Relaxed structures: amorphous In38Ga34Zn28 oxide

A learned potential made each cell by melting and quenching, and DFT then relaxed it at 0 K.

A cell of the glass, with its volume free (Ga14In16O57Zn12), relaxed in r2SCAN+rVV10:
99
Lattice="10.7577 0 0 0 10.7577 0 0 0 10.7577" pbc="T T T"
In 0.14 0.53 0.469
O 8.475 4.133 0.616
O 9.481 6.842 0.619
Zn 7.966 2.208 0.711
Zn 1.67 3.194 0.675
Zn 2.442 5.916 0.756
In 8.268 8.472 0.903
O 1.887 10.126 0.864
In 4.895 7.625 1.164
O 9.534 9.997 1.446
O 0.474 2.092 1.74
Zn 4.956 4.245 1.743
O 1.023 4.996 1.701
O 5.136 0.604 1.897
O 3.291 3.176 2.01
In 9.639 5.268 2.024
O 3.916 5.924 2.108
O 6.693 8.412 2.273
O 8.463 1.738 2.522
O 4.043 8.86 2.612
Ga 2.448 9.719 2.56
O 6.433 4.494 2.923
Zn 4.01 1.741 3.052
Zn 9.033 10.708 3.125
Ga 10.423 2.45 3.325
In 2.415 4.61 3.359
O 9.51 7.022 3.366
In 5.692 10.048 3.378
O 0.889 9.165 3.492
O 9.413 3.989 3.681
O 2.724 0.387 3.831
Zn 7.891 7.949 3.792
In 7.357 2.872 3.883
O 5.561 1.614 4.343
Ga 0.275 7.6 4.265
O 7.714 9.911 4.275
O 10.369 0.803 4.381
O 1.088 3.221 4.39
In 5.617 5.464 4.542
O 1.368 6.124 4.545
Ga 1.186 10.58 4.843
O 3.876 4.187 4.909
O 7.002 7.002 5.218
O 4.381 6.918 5.298
Zn 0.092 4.732 5.357
O 5.308 9.673 5.494
O 8.276 2.019 5.632
O 6.68 4.033 5.749
O 2.179 9.341 5.835
Zn 3.674 10.563 5.858
Zn 2.903 5.932 5.983
O 10.372 8.056 6.006
Zn 1.91 2.662 6.057
In 5 2.702 6.133
Ga 5.606 7.936 6.242
In 7.202 10.664 6.192
Ga 9.905 1.299 6.284
O 9.319 5.252 6.349
O 0.94 0.837 6.574
In 8.587 7.141 6.635
O 3.346 1.515 6.721
Ga 8.333 3.722 6.701
O 1.719 4.469 6.77
O 7.205 8.71 7.199
O 9.039 10.715 7.238
O 6.096 1.17 7.334
O 10.043 2.861 7.3
In 1.121 8.561 7.409
O 2.613 6.979 7.7
O 5.259 7.373 8.046
O 5.067 3.539 8.111
In 2.095 0.856 8.486
O 7.858 3.601 8.568
In 1.533 5.392 8.574
O 2.644 9.555 8.645
Ga 6.475 2.342 8.669
O 8.151 6.602 8.689
Ga 3.768 8.047 8.911
Ga 9.135 10.546 9.045
O 0.449 7.367 9.098
Ga 6.7 8.145 9.055
Ga 10.037 2.938 9.153
O 0.182 10.127 9.328
O 10.496 4.731 9.449
Ga 9.738 6.41 9.637
O 0.958 2.156 9.734
Ga 4.091 3.424 9.652
O 3.616 1.615 9.807
O 7.977 9.339 9.788
O 9.206 1.44 10.009
O 5.121 9.095 10.032
O 2.63 4.466 10.091
In 7.153 5.082 10.064
O 6.552 1.538 10.292
Zn 1.45 8.77 10.302
O 3.04 7.472 10.585
In 4.95 0.285 10.667
O 5.429 4.15 10.68
O 6.554 7.011 10.696

A cell of the glass, with its volume free (Ga14In16O56Zn11), relaxed in r2SCAN+rVV10:
97
Lattice="10.6019 0 0 0 10.6019 0 0 0 10.6019" pbc="T T T"
Zn 3.083 2.888 0.013
O 9.616 4.922 0.045
O 3.035 6.376 0.02
O 8.511 7.622 0.126
O 9.838 1.991 0.261
Ga 9.387 9.326 0.281
O 3.565 9.122 0.397
Zn 5.738 3.7 0.766
Zn 0.847 1.192 0.887
O 7.336 2.377 0.942
O 1.589 3.519 0.932
In 1.745 8.057 0.881
O 4.509 2.109 1.244
Ga 9.685 6.542 1.222
O 5.945 10.269 1.26
O 5.797 7.337 1.444
In 9.132 3.468 1.603
Zn 4.132 6.123 1.557
O 8.762 10.363 1.736
O 0.878 6.16 1.817
O 10.325 8.371 1.751
Ga 7.288 0.809 2.07
Ga 4.793 8.936 2.105
O 5.288 4.852 2.447
O 8.55 5.657 2.513
O 3.317 7.689 2.535
Zn 1.712 4.461 2.599
O 0.735 0.653 2.884
O 3.679 10.392 2.911
Ga 4.525 1.433 2.968
O 10.553 3.844 3.14
Ga 10 9.704 3.064
O 8.643 2.062 3.343
In 6.73 6.61 3.268
O 6.252 1.105 3.641
O 5.912 8.585 3.72
Zn 1.952 7.175 3.798
Ga 2.118 10.317 3.829
Zn 10.539 2.093 4.024
O 3.514 2.548 4.003
O 2.524 5.257 4.131
O 0.929 8.903 4.07
In 4.492 4.419 4.376
In 9.722 5.237 4.417
O 8.829 9.679 4.454
Ga 7.618 2.487 4.807
O 8.19 6.629 4.971
O 5.532 6.157 5.072
In 6.819 10.073 5.077
O 6.201 3.55 5.247
Zn 4.622 7.886 5.192
O 2.422 0.122 5.618
O 2.76 7.622 5.594
O 0.754 2.716 5.656
O 8.793 3.824 5.749
Zn 9.071 8.188 5.676
O 0.261 6.234 5.836
In 2.722 2.249 5.932
O 7.472 1.257 6.205
Zn 1.458 8.93 6.215
O 5.118 9.48 6.152
In 7.15 5.311 6.289
In 2.208 5.691 6.338
O 3.564 4.117 6.546
O 7.812 9.257 6.87
O 10.376 8.624 7.084
Ga 3.818 10.324 7.099
O 4.181 1.541 7.225
In 10.192 3.055 7.35
In 6.142 2.293 7.485
Zn 9.364 10.308 7.501
O 0.122 1.011 7.918
O 6.19 4.365 7.867
O 3.54 6.35 7.915
O 8.449 5.885 7.958
In 10.328 6.712 7.963
O 2.344 9.455 8.004
O 0.806 4.698 8.138
Ga 4.403 4.757 8.196
O 8.475 2.96 8.626
In 6.717 9.524 8.557
O 4.703 9.868 8.739
Ga 1.336 0.076 8.991
O 5.996 7.614 9.095
O 6.444 1.157 9.225
In 3.857 7.918 9.231
Ga 8.184 4.676 9.327
O 8.554 10.27 9.456
O 4.411 3.816 9.74
O 0.558 7.13 9.808
Ga 8.233 1.555 9.94
O 2.454 1.129 10.074
In 1.238 5.161 10.239
In 4.556 0.439 10.459
O 0.585 9.9 10.513
O 6.901 5.095 10.559
Ga 6.803 6.939 10.564
